Relaxed structures from a DFT study of randomly placed C atoms on Si sites in NiSi (Pnma); 6.2 per 100 lattice sites, or 12% of the Si sites

They can include metastable forms, forms that only their symmetry keeps from distorting, and reference structures, such as a clean host or a free molecule. Many lattices were held, and may come from another functional. Learned potentials proposed many of the starting structures, and made any amorphous part.

A periodic cell (12 C, 96 Ni and 84 Si atoms), relaxed in PBEsol with the lattice free:
192
Lattice="0.0262 6.4139 -11.1696 -10.2223 -6.3982 -5.5517 -10.2306 6.3798 5.5887" pbc="T T T"
Ni -10.211 -0.857 -14.937
Si -11.775 0.781 -14.362
Si -13.594 2.389 -13.608
C -8.63 2.404 -13.544
Ni -10.078 0.804 -12.86
Ni -10.089 3.931 -12.889
Ni -4.999 3.958 -12.925
Ni -15.293 3.7 -12.641
Ni -7.684 1.081 -12.37
Ni -7.674 3.737 -12.318
Ni -12.718 0.79 -12.191
Ni -12.813 3.983 -12.154
Si -6.053 5.539 -11.657
Si -16.222 5.568 -11.7
Si -11.068 -0.814 -11.592
Si -11.126 2.387 -11.569
Si -11.113 5.582 -11.645
Si -5.982 2.434 -11.53
C -14.14 4.016 -10.764
Si -9.263 0.802 -10.679
Si -9.292 4.005 -10.722
Si -4.048 3.998 -10.672
Si -9.274 -2.626 -10.554
Si -14.394 0.826 -10.64
Ni -2.311 5.59 -10.335
Ni -12.855 5.478 -10.168
Ni -12.777 -0.823 -10.104
Ni -7.717 2.437 -10.068
Ni -12.865 2.515 -10.142
Ni -7.689 5.596 -10.124
Ni -7.773 -0.867 -10.041
Ni -17.781 5.243 -9.97
Ni -15.284 2.785 -9.75
Ni -15.287 5.29 -9.599
Ni -10.258 -0.871 -9.399
Ni -10.251 2.443 -9.367
Ni -5.137 2.407 -9.387
Ni -10.243 5.613 -9.42
Ni -5.127 5.652 -9.447
C -16.673 3.972 -9.014
Si -1.606 3.923 -8.876
Si -16.882 7.052 -8.916
Si -11.898 7.202 -8.891
Si -6.75 7.271 -8.855
Si -11.829 -2.507 -8.826
Si -11.834 0.834 -8.841
Si -6.803 0.779 -8.799
Si -6.72 4.034 -8.782
Si -11.841 4.019 -8.746
Si -13.776 2.433 -7.966
Si -3.457 5.643 -7.985
Si -8.711 8.936 -7.952
Si -13.645 -0.87 -7.903
Si -3.436 2.325 -7.9
Si -8.573 2.431 -7.87
Si -13.715 5.606 -7.926
Si -8.518 5.714 -7.901
Si -8.674 -0.908 -7.815
Si -18.722 5.516 -7.825
C -14.011 8.765 -7.766
Ni -15.504 4.016 -7.461
Ni -10.172 7.22 -7.379
Ni -15.229 0.741 -7.306
Ni -10.166 0.81 -7.289
Ni -5.106 0.777 -7.324
Ni -5.002 4.006 -7.342
Ni -10.147 4.105 -7.28
Ni -15.285 7.225 -7.342
Ni -10.263 -2.749 -7.167
Ni -5.111 7.475 -7.23
Ni -10.345 10.772 -7.071
Ni -12.852 7.451 -6.783
Ni -12.872 10.038 -6.817
Ni -12.702 0.817 -6.652
Ni -2.448 4.004 -6.684
Ni -12.656 -2.518 -6.592
Ni -7.684 -2.515 -6.555
Ni -7.64 0.776 -6.595
Ni -12.732 4.014 -6.609
Ni -7.609 4.07 -6.616
Ni -7.482 7.474 -6.619
Ni -7.53 10.262 -6.6
Ni -17.914 3.808 -6.525
C -11.355 -4.059 -6.157
Si -16.452 5.618 -6.095
Si -11.233 5.736 -6.073
Si -5.968 5.664 -6.092
Si -11.1 -0.846 -6.033
Si -6.061 -0.849 -5.976
Si -16.199 2.378 -6.023
Si -11.109 2.444 -5.997
Si -6.067 2.434 -6.037
Si -11.099 8.815 -6.037
C -6.121 8.816 -6.042
C -10.879 12.168 -5.762
Si -14.403 -2.413 -5.15
Si -4.236 0.791 -5.166
Si -4.081 3.923 -5.169
Si -14.411 4.045 -5.173
Si -14.52 7.151 -5.159
Si -9.115 7.214 -5.165
Si -14.352 0.799 -5.137
Si -9.252 0.886 -5.051
Si -9.366 4.137 -5.098
Si -9.327 10.275 -5.065
Si -9.367 -5.668 -5.034
Si -9.372 -2.489 -5.05
Ni -12.555 -4.032 -4.631
Ni -12.801 -0.836 -4.514
Ni -7.752 -0.821 -4.499
Ni -12.814 2.433 -4.511
Ni -12.787 5.867 -4.46
Ni -7.429 8.987 -4.524
Ni -7.755 -4.046 -4.362
Ni -17.82 2.048 -4.383
Ni -2.545 2.119 -4.412
Ni -7.634 2.752 -4.356
Ni -7.541 5.388 -4.443
Ni -12.771 8.508 -4.419
Ni -15.493 5.515 -3.862
Ni -5.128 5.513 -3.865
Ni -10.356 5.842 -3.867
Ni -10.248 -0.782 -3.809
Ni -5.149 -0.753 -3.788
Ni -15.41 -0.726 -3.8
Ni -0.147 2.086 -3.765
Ni -15.369 2.387 -3.822
Ni -10.26 2.475 -3.779
Ni -5.212 2.462 -3.839
Ni -10.395 8.512 -3.784
Ni -10.105 -4.061 -3.609
C -16.616 0.817 -3.379
C -6.435 4.044 -3.426
Si -11.84 4.121 -3.261
Si -6.645 7.228 -3.311
Si -11.8 -2.42 -3.194
Si -6.725 -2.415 -3.232
Si -11.867 0.804 -3.213
Si -6.825 0.866 -3.24
Si -17.067 3.873 -3.174
C -11.838 7.159 -3.209
C -1.608 0.737 -3.118
Si -8.589 8.725 -2.459
Si -13.808 5.564 -2.417
Si -8.542 5.643 -2.414
Si -13.773 -0.842 -2.294
Si -8.557 -0.84 -2.284
Si -3.371 -0.795 -2.332
Si -18.799 2.17 -2.288
Si -3.55 2.408 -2.346
Si -13.646 2.468 -2.292
Si -8.629 2.572 -2.22
Ni -5.281 4.033 -1.879
Ni -5.088 0.774 -1.753
Ni -15.452 0.865 -1.819
Ni -10.156 0.827 -1.743
Ni -15.331 3.919 -1.683
Ni -10.411 6.979 -1.74
Ni -10.154 10.305 -1.727
Ni -10.266 4.351 -1.575
Ni -0.146 0.822 -1.541
Ni -12.753 0.779 -1.053
Ni -2.449 0.894 -1.122
Ni -12.736 7.031 -1.094
Ni -7.577 7.223 -1.088
Ni -7.635 0.834 -1.035
Ni -12.676 4.237 -0.994
Ni -7.73 4.162 -0.9
Ni -17.866 0.753 -0.803
Si -6.084 2.447 -0.462
Si -11.148 2.484 -0.52
C -11.361 5.677 -0.534
Si -6.033 5.612 -0.419
Si -11.183 8.711 -0.442
Si -16.271 2.368 -0.269
Si -9.363 7.087 0.307
Si -9.328 0.809 0.433
Si -4.114 0.775 0.393
Si -14.412 0.756 0.468
Si -14.344 4.055 0.53
Si -9.358 4.224 0.632
Ni -12.788 2.422 0.991
Ni -7.784 2.467 1.058
Ni -12.599 5.83 1.053
Ni -7.616 5.875 1.238
Ni -10.337 2.422 1.701
Ni -5.155 2.383 1.69
Ni -15.212 2.373 1.88
Ni -10.321 5.867 1.952
Si -11.831 4.05 2.318
Si -6.727 4.016 2.383
Si -8.558 5.632 3.381

A periodic cell (12 C, 96 Ni and 84 Si atoms), relaxed in PBEsol with the lattice free:
192
Lattice="-0.0144 0.0009 -11.1021 -10.1386 -9.7705 -0.0122 -10.1234 9.7547 -0.0139" pbc="T T T"
C -9.429 0.817 -10.889
Si -13.982 -5.825 -10.747
Si -4.083 -2.437 -10.695
Si -19.382 0.765 -10.659
Si -9.096 7.172 -10.658
Si -9.2 -5.609 -10.619
Si -14.414 -2.549 -10.619
Si -9.363 -2.378 -10.612
Si -14.358 0.845 -10.636
Si -9.233 3.973 -10.634
Si -14.396 4.158 -10.606
Si -4.241 0.749 -10.534
Ni -17.762 -0.905 -10.092
Ni -12.787 -0.848 -10.096
Ni -12.834 2.511 -10.103
Ni -7.721 -7.311 -10.039
Ni -12.78 -3.978 -9.986
Ni -2.576 -0.797 -10.024
Ni -2.563 2.224 -9.974
Ni -7.406 2.656 -9.985
Ni -12.696 5.64 -10.046
Ni -7.663 -3.746 -9.88
Ni -7.534 -1.161 -9.941
Ni -7.489 5.377 -9.924
Ni -10.07 -0.482 -9.555
Ni -9.853 2.1 -9.478
Ni -10.165 8.803 -9.458
Ni -10.197 -7.281 -9.394
Ni -15.262 -4.421 -9.414
Ni -15.283 -0.835 -9.399
Ni -15.363 2.485 -9.389
Ni -10.292 -4.091 -9.335
Ni -5.215 -3.873 -9.325
Ni -5.169 -1.066 -9.282
Ni -5.09 2.57 -9.342
Ni -10.111 5.636 -9.338
Si -6.654 0.767 -8.95
Si -11.854 -5.746 -8.802
Si -6.763 -5.591 -8.841
Si -16.673 -2.556 -8.762
Si -11.72 -2.337 -8.771
Si -16.865 0.763 -8.809
Si -11.817 0.892 -8.825
Si -11.697 3.964 -8.813
C -6.416 3.98 -8.822
Si -11.743 7.28 -8.769
C -6.626 -2.441 -8.706
Si -1.494 0.72 -8.697
C -8.603 2.297 -7.987
Si -18.743 -0.784 -7.905
Si -13.545 -0.772 -7.913
Si -8.479 -0.771 -7.882
Si -13.763 2.45 -7.867
Si -13.543 5.688 -7.891
Si -8.468 -7.322 -7.844
Si -8.708 -4.178 -7.81
Si -13.706 -4.012 -7.805
Si -3.476 -0.876 -7.799
Si -3.451 2.398 -7.834
Si -8.422 5.637 -7.795
Ni -9.944 3.784 -7.437
Ni -10.078 -2.381 -7.283
Ni -5.031 0.762 -7.321
Ni -10.026 0.958 -7.33
Ni -5.09 4.048 -7.321
Ni -10.026 7.263 -7.285
Ni -5.219 -2.662 -7.233
Ni -15.262 0.598 -7.163
Ni -15.274 4.318 -7.215
Ni -10.225 -5.957 -7.116
Ni -7.527 3.647 -7.074
Ni -10.177 -8.591 -7.036
Ni -15.186 -2.03 -6.88
Ni -7.531 -2.528 -6.762
Ni -7.596 1.048 -6.774
Ni -12.622 -5.719 -6.572
Ni -7.527 -5.646 -6.599
Ni -17.637 -2.351 -6.603
Ni -17.667 0.692 -6.569
Ni -12.67 0.894 -6.61
Ni -12.667 3.992 -6.633
Ni -12.568 7.291 -6.589
Ni -12.691 -2.418 -6.547
Ni -2.427 0.824 -6.544
C -6.263 -4.071 -6.264
C -11.401 -7.3 -6.138
Si -6.025 -0.819 -6.056
Si -16.097 2.443 -6.056
Si -10.977 5.544 -6.118
Si -5.985 5.72 -6.126
Si -11.001 -4.073 -5.972
C -16.388 -0.763 -6.039
Si -0.836 -0.796 -6.007
Si -11.046 -0.728 -6.047
Si -5.874 2.393 -5.982
Si -11.054 2.455 -5.964
C -14.04 -2.451 -5.198
Si -9.07 4.007 -5.248
Si -14.322 -5.673 -5.078
Si -4.19 -2.491 -5.114
Si -9.141 -2.422 -5.137
Si -9.174 0.836 -5.124
Si -4.129 0.756 -5.103
Si -14.351 4.135 -5.102
Si -9.194 7.276 -5.087
Si -9.167 -5.663 -5.021
Si -19.322 0.803 -4.998
Si -14.336 0.82 -5.029
Ni -7.386 -4.016 -4.759
Ni -12.573 -7.327 -4.629
Ni -12.777 -3.933 -4.561
Ni -17.673 -0.839 -4.58
Ni -12.76 -0.843 -4.565
Ni -12.667 5.647 -4.627
Ni -7.634 -7.32 -4.492
Ni -2.561 -0.859 -4.501
Ni -7.625 -0.796 -4.486
Ni -7.585 2.445 -4.508
Ni -12.753 2.463 -4.505
Ni -7.579 5.664 -4.529
Ni -15.218 -1.2 -4.384
Ni -15.085 -3.787 -3.993
Ni -10.139 5.577 -3.881
Ni -10.148 -7.307 -3.761
Ni -10.162 -0.802 -3.832
Ni -5.102 -0.818 -3.791
Ni -5.049 2.375 -3.806
Ni -15.264 2.498 -3.804
Ni -10.179 2.46 -3.834
Ni -10.152 8.908 -3.789
Ni -9.938 -3.984 -3.699
Ni -4.92 -4.046 -3.626
Si -11.697 -5.606 -3.388
Si -6.701 -5.582 -3.292
Si -16.714 0.752 -3.292
Si -11.78 0.801 -3.252
Si -6.452 4.136 -3.261
Si -11.735 7.219 -3.308
Si -16.815 -2.487 -3.225
Si -6.671 -2.489 -3.247
Si -11.798 -2.426 -3.222
Si -6.684 0.805 -3.161
Si -1.62 0.812 -3.216
Si -11.794 4.101 -3.227
C -13.485 -3.659 -2.644
Si -13.782 -0.781 -2.429
Si -8.477 2.414 -2.374
Si -8.479 -7.244 -2.267
Si -18.601 -0.869 -2.308
Si -8.485 -0.818 -2.268
Si -3.429 -0.832 -2.263
Si -13.567 2.522 -2.294
Si -3.334 2.547 -2.293
Si -8.471 5.598 -2.343
C -13.844 5.677 -2.173
C -8.85 -4 -2.109
Ni -15.066 -2.593 -1.787
Ni -10.062 7.24 -1.773
Ni -10.071 -8.951 -1.718
Ni -10.086 -5.566 -1.738
Ni -10.091 -2.473 -1.739
Ni -4.958 -2.477 -1.738
Ni -10.093 0.827 -1.701
Ni -15.17 0.958 -1.682
Ni -10.077 3.984 -1.737
Ni -15.164 4.174 -1.719
Ni -12.848 -5.104 -1.486
Ni -5.173 1.042 -1.509
Ni -5.174 3.533 -1.458
Ni -7.692 -5.299 -1.195
Ni -7.694 -2.663 -1.154
Ni -12.654 6.975 -1.213
Ni -17.581 -2.569 -1.063
Ni -12.719 -2.535 -1.12
Ni -17.671 0.804 -1.072
Ni -12.673 0.808 -1.071
Ni -12.73 4.329 -1.13
Ni -2.495 0.814 -1.032
Ni -7.519 3.954 -1.049
Ni -7.727 0.872 -0.775
Si -16.072 -0.843 -0.555
Si -11.15 -7.22 -0.532
Si -6.043 -0.855 -0.513
Si -0.96 -0.9 -0.529
Si -11.121 -0.829 -0.522
C -6.355 2.377 -0.475
Si -16.26 2.595 -0.517
Si -5.867 5.488 -0.521
Si -11.106 -4.052 -0.399
Si -6.001 -3.979 -0.369
Si -11.085 2.427 -0.413
Si -10.94 5.639 -0.417

A periodic cell (12 C, 96 Ni and 84 Si atoms), relaxed in PBEsol with the lattice free:
192
Lattice="5.088 0.0224 -11.1543 10.1861 6.4271 5.5683 5.089 -12.8704 0.027" pbc="T T T"
Si 5.911 -2.298 -10.726
Ni 7.535 -3.941 -10.095
Ni 7.511 -0.679 -10.065
Ni 10.211 -10.739 -9.508
Ni 5.19 -0.526 -9.478
Ni 10.14 -7.192 -9.403
Ni 10.066 -4.01 -9.413
Si 8.461 -5.655 -8.854
Si 8.558 -2.3 -8.855
Si 8.624 -8.907 -8.789
Si 13.616 -8.892 -8.833
Si 8.647 0.801 -8.805
Si 11.877 -3.934 -8.096
C 6.671 -0.744 -8.04
Si 11.834 -10.533 -7.859
Si 6.671 -7.294 -7.891
Si 11.835 -7.151 -7.875
Si 6.742 -3.914 -7.874
Si 11.992 -0.816 -7.857
Ni 10.208 -5.556 -7.363
Ni 5.314 -2.117 -7.375
Ni 10.405 0.935 -7.416
Ni 15.314 -8.974 -7.327
Ni 10.27 -8.898 -7.296
Ni 10.276 -2.399 -7.347
Ni 5.149 0.682 -7.319
Ni 15.287 -5.308 -7.205
Ni 12.785 1.26 -7.026
Ni 12.689 3.822 -6.952
Ni 7.595 0.521 -6.78
Ni 7.682 -2.082 -6.739
Ni 7.643 -8.96 -6.604
Ni 12.798 -8.832 -6.641
Ni 7.663 -5.616 -6.643
Ni 12.861 -5.415 -6.638
Ni 12.815 -2.569 -6.562
Si 9.243 -7.252 -6.086
Si 14.379 -7.167 -6.14
Si 9.23 -3.943 -6.063
Si 9.418 -0.693 -6.098
Si 14.185 -0.741 -6.12
Si 9.119 2.284 -6.06
Si 14.054 5.706 -6.092
Si 9.292 -10.502 -5.976
C 14.213 -3.965 -5.99
Si 4.099 -0.804 -5.956
Si 14.402 2.498 -6.003
Si 11.382 0.854 -5.277
Si 16.489 -5.72 -5.247
Si 11.117 -5.637 -5.202
Si 15.992 -2.488 -5.181
Si 10.975 3.948 -5.166
Si 5.945 -8.904 -5.061
Si 11.201 -8.947 -5.073
Si 6.001 -5.598 -5.135
Si 11.099 -2.392 -5.09
Si 6.098 -2.276 -5.118
Si 5.99 0.765 -5.148
Si 16.178 0.796 -5.116
Ni 12.712 -7.27 -4.563
Ni 7.592 -3.965 -4.56
Ni 12.791 -4.048 -4.571
Ni 17.738 -3.934 -4.559
Ni 7.573 -10.498 -4.473
Ni 7.585 -7.285 -4.514
Ni 17.706 -0.961 -4.548
Ni 2.4 -0.855 -4.503
Ni 7.742 -0.567 -4.457
Ni 12.673 2.617 -4.489
Ni 17.715 -7.48 -4.403
Ni 12.672 -0.869 -4.45
Ni 7.68 2.111 -4.302
Ni 15.202 -4.226 -3.978
Ni 10.104 -7.262 -3.892
Ni 15.226 -7.141 -3.931
Ni 10.164 -4.066 -3.854
Ni 5.033 -3.941 -3.873
Ni 15.173 -0.775 -3.859
Ni 10.13 -0.508 -3.905
Ni 10.068 2.136 -3.888
Ni 10.208 -10.503 -3.75
Ni 5.043 -7.197 -3.814
Ni 5.02 -0.784 -3.775
Ni 15.229 2.447 -3.822
Si 8.541 -5.619 -3.252
Si 8.714 -2.352 -3.297
Si 8.552 -8.897 -3.187
Si 13.86 -8.866 -3.166
Si 13.61 -5.708 -3.204
Si 18.638 -5.666 -3.245
Si 13.701 -2.464 -3.24
C 8.739 0.757 -3.2
Si 13.563 0.872 -3.232
Si 3.43 -2.393 -3.15
Si 3.443 0.795 -3.122
Si 13.704 4.047 -3.051
Si 11.693 -7.195 -2.401
Si 16.77 -4.103 -2.369
Si 6.709 -3.994 -2.404
Si 6.772 -0.883 -2.391
Si 6.64 -10.507 -2.288
Si 16.854 -7.269 -2.296
Si 6.748 -7.213 -2.283
Si 11.916 -4.104 -2.324
Si 1.563 -0.804 -2.346
Si 11.691 -0.812 -2.297
Si 11.633 2.502 -2.28
Si 6.847 2.484 -2.185
Ni 10.109 0.837 -1.752
Ni 15.308 0.857 -1.75
Ni 10.243 -8.9 -1.681
Ni 5.126 -8.825 -1.748
Ni 5.113 -5.628 -1.731
Ni 15.288 -2.476 -1.673
Ni 5.143 -2.385 -1.715
Ni 5.242 0.803 -1.694
Ni 15.206 -5.859 -1.579
Ni 10.148 -5.408 -1.602
Ni 10.202 -2.825 -1.547
Ni 7.779 0.661 -1.197
Ni 7.77 -2.485 -1.088
Ni 12.802 -2.36 -1.115
Ni 10.168 4.35 -1.144
Ni 7.693 -8.89 -1.004
Ni 12.836 -8.51 -0.973
Ni 12.817 -5.884 -0.954
Ni 17.811 -5.604 -1.013
Ni 7.732 -5.48 -0.999
Ni 2.571 -2.349 -0.996
Ni 12.705 0.87 -1.037
Ni 2.346 0.773 -0.909
Ni 12.603 4.024 -0.907
C 9.026 -4.027 -0.606
Si 4.09 -7.296 -0.462
Si 9.402 -0.938 -0.493
Si 14.364 2.541 -0.501
Si 9.303 -10.527 -0.362
Si 9.269 -7.224 -0.434
Si 4.15 -4.007 -0.433
Si 14.351 -0.761 -0.443
Si 4.198 -0.739 -0.373
Si 8.956 2.459 -0.381
C 14.18 -7.156 -0.298
Si 14.172 -4.084 -0.342
Si 6.033 -2.448 0.44
Si 5.966 -8.892 0.485
Si 11.158 -8.782 0.51
Si 11.047 -5.651 0.514
Si 16.118 -5.667 0.508
Si 6.037 -5.585 0.465
Si 11.313 -2.556 0.502
Si 6.311 0.792 0.504
Si 10.994 0.881 0.486
C 11.308 4.044 0.527
C 6.247 -12.065 0.653
Ni 7.948 -3.808 0.983
Ni 12.65 -0.735 1.037
Ni 12.601 2.521 1.042
Ni 7.549 -10.581 1.065
Ni 7.569 -7.26 1.068
Ni 7.78 -1.098 1.144
Ni 12.914 -7.109 1.261
Ni 12.674 -4.418 1.548
Ni 10.153 5.339 1.524
Ni 10.143 2.804 1.589
Ni 10.144 -0.974 1.735
Ni 7.649 2.788 1.689
Ni 10.099 -7.256 1.81
Ni 15.123 -4.109 1.801
Ni 5.186 -0.788 1.768
Ni 5.204 2.393 1.773
Ni 10.243 -3.944 1.867
Si 8.742 0.813 2.084
C 8.881 -2.493 2.162
C 13.836 -5.709 2.336
Si 8.588 -5.583 2.296
Si 13.602 -2.401 2.292
Si 13.607 0.871 2.329
C 8.719 4.211 2.347
Si 11.756 -7.186 3.332
C 11.517 -3.944 3.274
Si 11.776 -0.86 3.279
C 6.462 2.478 3.252
Si 11.719 2.478 3.264
Ni 15.124 -5.768 3.679
Ni 10.044 -2.597 3.82
Ni 10.21 0.799 3.836
Ni 10.062 4.154 3.75
Ni 12.72 -5.213 4.041
Ni 12.597 -2.673 4.393
Ni 12.741 0.808 4.524
Si 14.415 -4.079 5.107
